Relaxed structures: In0.625Al0.0625Ga0.3125Sb/AlSb on AlSb(001)

Each layer is strained to the substrate's lattice, and an alloy is one quasirandom cell.

Bulk In0.625Al0.0625Ga0.3125Sb, strained in its (001) plane (In0.625Al0.0625Ga0.3125Sb), relaxed in r2SCAN+rVV10:
{"group": "Pm", "cell": {"a": 8.719, "b": 8.719, "c": 13.164, "beta": 90.0}, "sites": [["Al", "1a", 0.5034, 0, 0.0588], ["Ga", "1a", 0.5046, 0, 0.5669], ["Ga", "1a", 0.9943, 0, 0.0586], ["Ga", "1b", 0.5051, 0.5, 0.0578], ["Ga", "2c", 0.7456, 0.2461, 0.8159], ["In", "1a", 0.9979, 0, 0.5665], ["In", "1b", 0.5033, 0.5, 0.5664], ["In", "1b", 0.9949, 0.5, 0.0584], ["In", "1b", 0.9968, 0.5, 0.5667], ["In", "2c", 0.2536, 0.2456, 0.8161], ["In", "2c", 0.2545, 0.2458, 0.3089], ["In", "2c", 0.7462, 0.2457, 0.3087], ["Sb", "1a", 0.2481, 0, 0.95], ["Sb", "1a", 0.263, 0, 0.4461], ["Sb", "1a", 0.7391, 0, 0.4426], ["Sb", "1a", 0.7495, 0, 0.9366], ["Sb", "1b", 0.2497, 0.5, 0.4373], ["Sb", "1b", 0.2614, 0.5, 0.942], ["Sb", "1b", 0.7384, 0.5, 0.9289], ["Sb", "1b", 0.7505, 0.5, 0.434], ["Sb", "2c", 0.5021, 0.2513, 0.1732], ["Sb", "2c", 0.5098, 0.2386, 0.6895], ["Sb", "2c", 0.9895, 0.2501, 0.6979], ["Sb", "2c", 0.9988, 0.2382, 0.181]]}

A superlattice of the two layers (26 Al, 7 Ga, 15 In and 48 Sb atoms), relaxed in r2SCAN:
96
Lattice="8.7186 0 0 0 8.7186 0 0 0 38.2415" pbc="T T T"
In 0 0.012 0.829
Ga 4.359 0.011 0.766
Ga 0 4.352 0.756
Al 4.359 4.35 0.762
Sb 2.172 4.341 2.276
Sb 6.547 4.341 2.276
Sb 2.301 0.021 2.402
Sb 6.418 0.021 2.402
In 2.222 6.497 4.039
In 6.496 6.497 4.039
In 2.222 2.227 4.107
In 6.497 2.226 4.107
Sb 0 6.54 5.694
Sb 0 2.174 5.786
Sb 4.359 6.44 5.819
Sb 4.359 2.295 5.91
In 0 4.399 7.463
Ga 4.359 4.411 7.479
In 0 8.673 7.47
In 4.359 8.688 7.47
Sb 2.278 4.449 9.089
Sb 6.441 4.449 9.088
Sb 2.18 8.621 9.203
Sb 6.539 8.621 9.203
In 2.22 2.212 10.757
In 6.498 2.212 10.757
Ga 2.216 6.496 10.757
Ga 6.502 6.496 10.757
Sb 0 6.431 12.235
Sb 0 2.29 12.415
Sb 4.359 6.528 12.35
Sb 4.359 2.165 12.532
Ga 0 4.412 13.95
In 0 8.671 13.921
Al 4.359 4.392 13.971
Ga 4.359 8.661 13.959
Sb 2.167 4.394 15.481
Sb 6.552 4.394 15.481
Sb 2.262 8.689 15.549
Sb 6.457 8.689 15.549
In 2.192 2.202 17.216
In 6.526 2.202 17.216
In 2.193 6.52 17.28
In 6.526 6.52 17.28
Sb 0 2.179 18.951
Sb 4.359 2.2 18.979
Sb 0 6.539 18.997
Sb 4.359 6.521 19.026
Al 0 0.011 20.499
Al 4.359 0.013 20.501
Al 0 4.347 20.498
Al 4.359 4.348 20.539
Sb 2.179 0.007 22.045
Sb 6.54 0.007 22.045
Sb 2.169 4.353 22.058
Sb 6.549 4.353 22.058
Al 2.177 2.177 23.598
Al 6.542 2.177 23.598
Al 2.177 6.542 23.585
Al 6.542 6.542 23.585
Sb 0 2.178 25.139
Sb 4.359 2.18 25.133
Sb 0 6.541 25.13
Sb 4.359 6.54 25.125
Al 0 4.362 26.672
Al 4.359 4.362 26.67
Al 0 8.717 26.672
Al 4.359 8.717 26.67
Sb 2.178 0 28.209
Sb 6.54 0 28.209
Sb 2.18 4.361 28.212
Sb 6.539 4.361 28.212
Al 2.177 2.178 29.75
Al 6.541 2.178 29.75
Al 2.177 6.542 29.75
Al 6.541 6.542 29.75
Sb 0 2.181 31.296
Sb 4.359 2.172 31.284
Sb 0 6.54 31.294
Sb 4.359 6.549 31.283
Al 0 0 32.836
Al 4.359 0 32.839
Al 0 4.362 32.837
Al 4.359 4.362 32.802
Sb 2.198 4.364 34.356
Sb 6.52 4.364 34.356
Sb 2.177 8.717 34.38
Sb 6.541 8.717 34.38
Al 2.194 2.191 35.902
Al 6.525 2.191 35.902
Al 2.193 6.531 35.915
Al 6.525 6.531 35.915
Sb 0 2.253 37.402
Sb 0 6.472 37.422
Sb 4.359 2.173 37.46
Sb 4.359 6.548 37.479
